Relaxed surfaces of As2Te3 (C2/m)

Miller indices refer to the conventional cell with roughly a = 14.3 Å, b = 4.0 Å, c = 9.9 Å, beta = 95.1°. A slab's termination, or an adsorbate's site, needn't be the most stable one. Unless it was free, the lattice is the bulk crystal's, which may come from another functional.

A (100) slab (8 As and 12 Te atoms), relaxed in r2SCAN+rVV10:
20
Lattice="4.0217 0 0 0 9.9913 0 0 0 27.8173" pbc="T T F"
Te 0 6.555 7.15
As 2.011 5.174 8.363
Te 2.011 9.855 8.482
As 0 8.236 9.603
Te 0 2.992 9.834
Te 2.011 6.379 10.701
As 2.011 1.162 10.92
Te 0 9.516 12.039
As 0 4.247 12.149
Te 2.011 2.84 13.372
Te 2.011 7.151 14.446
As 0 5.744 15.668
Te 0 0.475 15.778
As 2.011 8.829 16.897
Te 2.011 3.612 17.116
Te 0 7 17.984
As 0 1.755 18.214
Te 2.011 0.136 19.335
As 2.011 4.817 19.454
Te 0 3.436 20.667

A (401) slab (16 As and 24 Te atoms), relaxed in r2SCAN+rVV10:
40
Lattice="4.0217 0 0 -2.0109 21.8387 0 0 0 28.0776" pbc="T T F"
Te 0 4.027 7.104
Te 2.011 7.586 7.296
Te 0 11.093 7.638
As 2.011 3.131 8.7
As 0 6.434 8.897
As 2.011 9.612 9.127
As 0 12.813 9.571
Te 2.011 16.264 10.448
Te 2.011 5.023 10.532
Te 0 19.874 10.564
Te 0 1.484 10.781
Te 0 8.448 10.768
Te 2.011 11.829 11.098
As 0 15.389 12.07
As 2.011 18.72 12.169
As 2.011 0.1 12.398
As 0 3.415 12.573
Te 0 17.345 13.834
Te 2.011 6.935 13.891
Te 2.011 20.772 14.003
Te 0 10.484 14.075
Te 2.011 2.483 14.187
Te 2.011 13.912 14.244
As 0 6.002 15.505
As 2.011 9.318 15.68
As 0 12.536 15.909
As 2.011 15.868 16.008
Te 0 19.427 16.98
Te 0 0.97 17.31
Te 0 7.934 17.296
Te 2.011 4.395 17.546
Te 2.011 11.382 17.514
Te 0 14.992 17.63
As 2.011 18.444 18.506
As 0 21.644 18.95
As 0 2.984 19.18
As 2.011 6.287 19.378
Te 2.011 20.164 20.439
Te 2.011 1.832 20.782
Te 0 5.391 20.973

A (40-1) slab (12 As and 18 Te atoms), relaxed in r2SCAN+rVV10:
30
Lattice="4.0217 0 0 2.0109 20.7062 0 0 0 29.3721" pbc="T T F"
Te 4.022 8.591 7.124
As 2.011 6.885 7.704
Te 2.011 11.006 9.505
As 4.022 9.078 10.052
Te 2.011 6.971 10.28
Te 4.022 17.822 10.708
As 2.011 16.11 11.38
Te 4.022 13.5 11.837
As 2.011 11.408 12.228
Te 4.022 9.492 12.743
Te 2.011 20.457 13.065
As 4.022 18.555 13.577
Te 2.011 16.449 13.978
Te 2.011 6.568 14.238
As 4.022 13.846 14.444
As 4.022 4.856 14.928
Te 2.011 12.134 15.134
Te 2.011 2.254 15.394
As 4.022 0.148 15.795
Te 4.022 18.952 16.307
Te 4.022 9.21 16.629
As 2.011 7.294 17.144
Te 4.022 5.202 17.535
As 2.011 2.593 17.992
Te 4.022 0.881 18.664
Te 2.011 11.731 19.092
As 4.022 9.624 19.32
Te 2.011 7.697 19.867
As 2.011 11.818 21.668
Te 4.022 10.111 22.248

A (201) slab (12 As and 18 Te atoms), relaxed in r2SCAN+rVV10:
30
Lattice="4.0217 0 0 -2.0109 12.8611 0 0 0 30.0459" pbc="T T F"
Te 0 0.299 7.173
Te -0.001 9.677 7.758
Te 2.011 6.137 8.534
As -0.001 2.473 8.582
As -0.001 12.108 8.991
As 2.01 8.968 9.607
Te 2.008 1.927 10.312
As 0 5.709 10.318
Te 2.01 11.401 10.878
Te 0 8.041 11.556
Te 2.011 4.825 12.779
Te 0 1.44 13.483
As 2.011 7.162 14.019
Te 0.001 10.812 14.232
As -0.001 3.905 14.707
As 2.011 0.726 15.339
Te -0.001 6.681 15.814
As 2.011 10.33 16.026
Te 2.011 3.191 16.562
Te 2.011 12.667 17.267
Te 0 9.451 18.49
Te 2.011 6.091 19.168
Te 0.002 2.704 19.734
As 0 11.783 19.728
As 2.012 8.524 20.438
As 0.001 5.384 21.055
As 2.012 2.158 21.464
Te 2.011 11.356 21.512
Te 0.001 7.816 22.288
Te 2.011 4.332 22.873
